Relaxed surfaces of SiGa2S2 (R3m)

Miller indices refer to the conventional cell with roughly a = 3.6 Å, c = 55.6 Å. A slab's termination, or an adsorbate's site, needn't be the most stable one. Unless it was free, the lattice is the bulk crystal's, which may come from another functional.

A (0001) slab (4 Ga, 4 S and 2 Si atoms), relaxed in r2SCAN+D4 with the first 2 atoms held:
10
Lattice="3.6464 0 0 -1.8232 3.1579 0 0 0 29.3528" pbc="T T F"
S 0 2.105 14.664
Ga 0 0 15.696
S 0 0 6.963
Ga 1.823 1.053 8.002
Ga 1.823 1.053 10.44
S 0 0 11.475
Si 0 0 18.091
Si 0 2.105 18.955
Ga 0 2.105 21.349
S 0 0 22.385

A (11-20) slab (28 Ga, 28 S and 14 Si atoms), relaxed in r2SCAN+D4:
70
Lattice="6.3158 0 0 2.1053 18.6201 0 0 0 24.8793" pbc="T T F"
Si 3.881 18.098 6.401
S 6.388 14.813 6.942
S 1.971 3.95 6.952
S 4.29 7.028 7.006
S 4.263 11.598 6.985
Si 3.715 0.314 7.242
Ga 4.535 15.964 7.268
Ga 3.709 2.718 7.426
Ga 2.443 8.076 7.47
Ga 2.441 10.514 7.464
Si 1.157 0.446 8.568
Ga 0.983 2.857 8.678
Ga 7.424 15.711 8.732
Si 7.436 18.114 8.682
S 5.19 3.853 8.789
Ga 5.275 8.109 8.773
Ga 5.269 10.56 8.766
S 3.233 14.756 8.792
S 1.024 6.98 8.88
S 7.353 11.657 8.857
Si 4.22 18.193 10.519
Si 4.261 0.415 10.561
Ga 4.166 2.813 10.645
S 2.041 3.792 10.61
S 4.213 7.081 10.642
S 4.213 11.571 10.641
S 6.364 14.776 10.629
Ga 4.26 15.791 10.62
Ga 2.11 8.095 10.672
Ga 2.111 10.555 10.667
Si 1.106 0.404 12.44
Ga 1.024 2.787 12.44
S 5.232 3.842 12.44
S 1.037 7.042 12.44
Ga 5.254 8.114 12.44
Ga 5.257 10.54 12.44
S 7.357 11.607 12.44
S 3.204 14.785 12.44
Ga 7.399 15.783 12.44
Si 7.401 18.169 12.44
Ga 4.166 2.813 14.234
S 4.213 7.081 14.237
Ga 2.11 8.095 14.207
Ga 2.111 10.555 14.212
S 4.213 11.571 14.238
Si 4.261 0.415 14.319
S 2.041 3.792 14.269
S 6.364 14.776 14.251
Ga 4.26 15.791 14.259
Si 4.22 18.193 14.36
S 1.024 6.98 15.999
S 7.353 11.657 16.023
S 5.19 3.853 16.09
Ga 5.275 8.109 16.106
Ga 5.269 10.56 16.114
S 3.233 14.756 16.088
Ga 7.424 15.711 16.148
Ga 0.983 2.857 16.201
Si 7.436 18.114 16.197
Si 1.157 0.446 16.312
Ga 2.443 8.076 17.41
Ga 2.441 10.514 17.415
Ga 3.709 2.718 17.453
Si 3.715 0.314 17.638
Ga 4.535 15.964 17.612
S 1.971 3.95 17.928
S 4.29 7.028 17.874
S 4.263 11.598 17.894
S 6.388 14.813 17.937
Si 3.881 18.098 18.478

A (0 1 -1 26) slab (24 Ga, 24 S and 12 Si atoms), relaxed in r2SCAN+D4 with the first 24 atoms held:
60
Lattice="3.6464 0 0 0 33.102 0 0 0 25.0587" pbc="T T F"
S 0 3.076 10.523
S 1.823 22.276 10.674
Ga 1.823 4.527 10.784
S 1.823 30.035 10.85
Ga 0 23.729 10.938
Si 0 8.484 10.986
S 0 16.121 10.983
Ga 1.823 27.712 11.178
S 1.823 0.465 12.299
Si 1.823 8.102 12.296
Ga 0 12.059 12.498
S 0 19.666 12.451
Ga 0 1.916 12.56
S 0 27.424 12.626
Ga 1.823 21.118 12.715
Si 1.823 5.873 12.762
S 1.823 13.51 12.76
Ga 0 25.101 12.955
Si 0 5.491 14.072
S 0 30.956 14.075
S 1.823 17.055 14.227
Ga 1.823 9.448 14.275
S 1.823 24.813 14.403
S 0 10.899 14.536
S 0 8.277 7.002
S 1.823 27.343 7.02
Ga 1.823 9.608 7.501
Ga 0 28.529 7.829
Si 0 14.62 7.859
Ga 1.823 0.881 8.333
S 1.823 18.182 8.371
S 0 32.341 8.47
Si 1.823 13.508 8.593
S 1.823 5.633 8.728
Ga 0 16.956 8.682
S 0 24.825 8.843
Ga 0 7.074 9.054
Si 1.823 11.277 9.182
Ga 1.823 26.224 9.203
Ga 0 30.359 9.453
Si 0 10.747 10.475
Ga 1.823 14.748 10.763
Ga 1.823 32.321 14.325
Ga 0 18.466 14.388
Si 0 3.219 14.588
Ga 1.823 22.446 14.764
Si 1.823 2.64 15.87
Ga 0 6.906 16.002
S 0 22.148 16.202
S 1.823 8.332 16.335
Ga 0 19.774 16.394
Ga 0 30.15 16.43
Si 1.823 0.413 16.488
S 1.823 28.899 16.642
Ga 1.823 16.849 16.656
S 0 15.75 17.277
Si 0 32.456 17.324
Ga 1.823 4.371 17.482
S 1.823 19.076 17.639
S 0 5.674 18.05

A (1 0 -1 25) slab (24 Ga, 24 S and 12 Si atoms), relaxed in r2SCAN+D4 with the first 38 atoms held:
60
Lattice="3.6464 0 0 -1.8232 32.2372 0 0 0 29.9689" pbc="T T F"
Ga 1.823 29.152 12.069
S 0 12.28 12.223
Si 0 25.192 12.198
S 0 4.52 12.256
Si 1.823 23.831 12.299
Ga 0 19.871 12.428
S 1.823 31.467 12.442
Ga 1.823 10.823 12.46
Ga 0 6.836 12.627
S 1.823 20.135 13.879
Ga 0 31.73 13.893
S 1.823 14.858 14.047
Si 1.823 27.77 14.022
S 1.823 7.098 14.08
Si 0 26.409 14.123
S 1.823 1.808 14.266
Ga 0 13.401 14.284
Ga 1.823 22.449 14.252
Ga 1.823 9.414 14.451
Ga 0 2.071 15.717
S 0 22.712 15.703
Si 0 30.348 15.846
S 0 9.675 15.904
S 0 17.436 15.871
Si 1.823 28.987 15.947
S 0 4.386 16.09
Ga 1.823 15.978 16.108
Ga 0 25.027 16.076
Ga 0 11.992 16.275
Ga 1.823 4.649 17.541
S 1.823 25.29 17.527
Si 0 0.689 17.67
S 1.823 12.253 17.728
S 1.823 20.013 17.695
Si 0 31.565 17.771
Ga 0 18.556 17.932
Ga 1.823 27.605 17.9
Ga 1.823 14.57 18.099
S 0 23.52 7.119
Ga 1.823 23.861 8.346
S 0 7.325 8.461
S 1.823 26.224 8.868
Ga 1.823 6.294 9.455
Ga 0 26.556 10.232
S 1.823 9.804 10.378
Si 0 21.046 10.376
Si 1.823 22.391 10.382
S 0 28.888 10.635
Ga 0 8.345 10.658
Ga 1.823 4.305 10.815
S 0 27.878 19.332
S 0 14.799 19.515
Si 0 2.167 19.554
Si 1.823 3.514 19.611
Ga 0 30.201 19.738
Ga 0 17.083 20.058
S 1.823 30.556 21.094
S 1.823 17.618 21.195
Ga 0 0.685 21.592
S 1.823 1.045 22.811
